Relaxed crystal structures

KWSbO6 (P4/nmm), relaxed in r2SCAN:
{"group": "P4/nmm", "origin": 2, "cell": {"a": 5.477, "c": 7.786}, "sites": [["K", "2a", 0.75, 0.25, 0], ["W", "2c", 0.25, 0.25, 0.2616], ["Sb", "2c", 0.25, 0.25, 0.747], ["O", "2c", 0.25, 0.25, 0.002], ["O", "2c", 0.25, 0.25, 0.4963], ["O", "8j", 0.0044, 0.0044, 0.2488]]}

KWSbO6 (F-43m), relaxed in r2SCAN:
{"group": "F-43m", "cell": {"a": 7.754}, "sites": [["K", "4a", 0, 0, 0], ["W", "4c", 0.25, 0.25, 0.25], ["Sb", "4d", 0.75, 0.75, 0.75], ["O", "24g", 0.0041, 0.25, 0.25]]}

KWSbO6 (Cmc21), relaxed in r2SCAN:
{"group": "Cmc2_1", "cell": {"a": 5.951, "b": 11.014, "c": 7.692}, "sites": [["K", "4a", 0, 0.4351, 0], ["Sb", "4a", 0, 0.1364, 0.2472], ["W", "4a", 0, 0.8563, 0.2489], ["O", "8b", 0.2077, -0.0028, 0.2489], ["O", "8b", 0.2503, 0.2533, 0.2471], ["O", "4a", 0, 0.1492, 0.9928], ["O", "4a", 0, 0.1442, 0.5028]]}

KWSbO6 (P-1), relaxed in r2SCAN:
{"group": "P-1", "cell": {"a": 5.925, "b": 7.357, "c": 7.622, "alpha": 58.72, "beta": 90.16, "gamma": 65.28}, "sites": [["K", "2i", 0.4587, 0.1203, 0.1946], ["Sb", "2i", 0.8651, 0.2759, 0.8604], ["W", "2i", 0.8635, 0.2841, 0.3606], ["O", "2i", 0.2184, -0.0073, 0.0265], ["O", "2i", 0.2008, -0.0033, 0.4781], ["O", "2i", 0.9979, 0.5063, 0.7793], ["O", "2i", 0.4951, 0.5132, 0.7144], ["O", "2i", 0.8072, 0.2947, 0.1077], ["O", "2i", 0.9144, 0.2884, 0.5998]]}

KHfReO6 (P4/nmm), relaxed in r2SCAN:
{"group": "P4/nmm", "origin": 2, "cell": {"a": 5.571, "c": 7.926}, "sites": [["K", "2a", 0.75, 0.25, 0], ["Re", "2c", 0.25, 0.25, 0.2603], ["Hf", "2c", 0.25, 0.25, 0.7511], ["O", "2c", 0.25, 0.25, 0.0071], ["O", "2c", 0.25, 0.25, 0.4856], ["O", "8j", 0.0142, 0.0142, 0.246]]}

KLaPtO3 (Pmmn), relaxed in r2SCAN:
{"group": "Pmmn", "origin": 2, "cell": {"a": 3.715, "b": 4.006, "c": 13.127}, "sites": [["K", "2a", 0.25, 0.25, 0.5876], ["La", "2a", 0.25, 0.25, 0.8906], ["Pt", "2a", 0.25, 0.25, 0.2416], ["O", "2a", 0.25, 0.25, 0.0719], ["O", "2a", 0.25, 0.25, 0.3868], ["O", "2b", 0.25, 0.75, 0.2208]]}

KWSbO6 (C2), relaxed in r2SCAN:
{"group": "C2", "cell": {"a": 9.682, "b": 10.917, "c": 5.96, "beta": 128.09}, "sites": [["K", "4c", 0.2448, 0.435, 0.2231], ["Sb", "2a", 0, 0.1183, 0], ["Sb", "2a", 0, 0.8406, 0], ["W", "2b", 0, 0.6226, 0.5], ["W", "2b", 0, 0.3369, 0.5], ["O", "4c", 0.0225, -0.0199, 0.2353], ["O", "4c", 0.4761, -0.0196, 0.6734], ["O", "4c", 0.0312, 0.2386, 0.2758], ["O", "4c", 0.032, 0.7285, 0.2863], ["O", "4c", 0.2556, 0.1269, 0.2023], ["O", "4c", 0.2557, 0.8335, 0.2039]]}

KWSbO6 (P1), relaxed in r2SCAN:
{"group": "P1", "cell": {"a": 5.955, "b": 7.317, "c": 7.582, "alpha": 59.04, "beta": 89.91, "gamma": 64.79}, "sites": [["K", "1a", 0.4587, 0.1203, 0.1946], ["K", "1a", 0.5115, 0.921, 0.7948], ["Sb", "1a", 0.8505, 0.301, 0.8555], ["W", "1a", 0.1269, 0.73, 0.1436], ["W", "1a", 0.8515, 0.2984, 0.361], ["Sb", "1a", 0.1281, 0.7291, 0.6406], ["O", "1a", 0.1961, 1.0078, 0.0305], ["O", "1a", 0.7952, 0.0063, 0.9758], ["O", "1a", 0.1936, 1.0096, 0.4735], ["O", "1a", 0.7795, 0.0337, 0.519], ["O", "1a", 0.9669, 0.5331, 0.7918], ["O", "1a", 0.016, 0.496, 0.2245], ["O", "1a", 0.4849, 0.4923, 0.7138], ["O", "1a", 0.4968, 0.5318, 0.2763], ["O", "1a", 0.7823, 0.3176, 0.1059], ["O", "1a", 0.2003, 0.711, 0.9073], ["O", "1a", 0.9142, 0.3099, 0.5962], ["O", "1a", 0.0671, 0.72, 0.3898]]}

KHfReO6 (Ima2), relaxed in r2SCAN:
{"group": "Ima2", "cell": {"a": 7.404, "b": 9.709, "c": 8.513}, "sites": [["K", "4b", 0.25, 0.6879, 0.07], ["Hf", "4a", 0, 0, 0.8913], ["Re", "4b", 0.25, 0.2238, 0.1868], ["O", "4b", 0.25, 0.917, 0.8791], ["O", "4b", 0.25, 0.3657, 0.8594], ["O", "8c", 0.0793, 0.1377, 0.0652], ["O", "8c", 0.0796, 0.1422, 0.7175]]}

KHfIO6 (P4/nmm), relaxed in r2SCAN:
{"group": "P4/nmm", "origin": 2, "cell": {"a": 5.543, "c": 7.914}, "sites": [["K", "2a", 0.75, 0.25, 0], ["I", "2c", 0.25, 0.25, 0.2496], ["Hf", "2c", 0.25, 0.25, 0.7314], ["O", "2c", 0.25, 0.25, 0.0114], ["O", "2c", 0.25, 0.25, 0.4824], ["O", "8j", 0.0121, 0.0121, 0.2452]]}

KHfIO6 (P312), relaxed in r2SCAN:
{"group": "P312", "cell": {"a": 5.378, "c": 5.833}, "sites": [["K", "1a", 0, 0, 0], ["Hf", "1d", "1/3", "2/3", 0.5], ["I", "1f", "2/3", "1/3", 0.5], ["O", "6l", 0.3987, 0.0283, 0.3154]]}
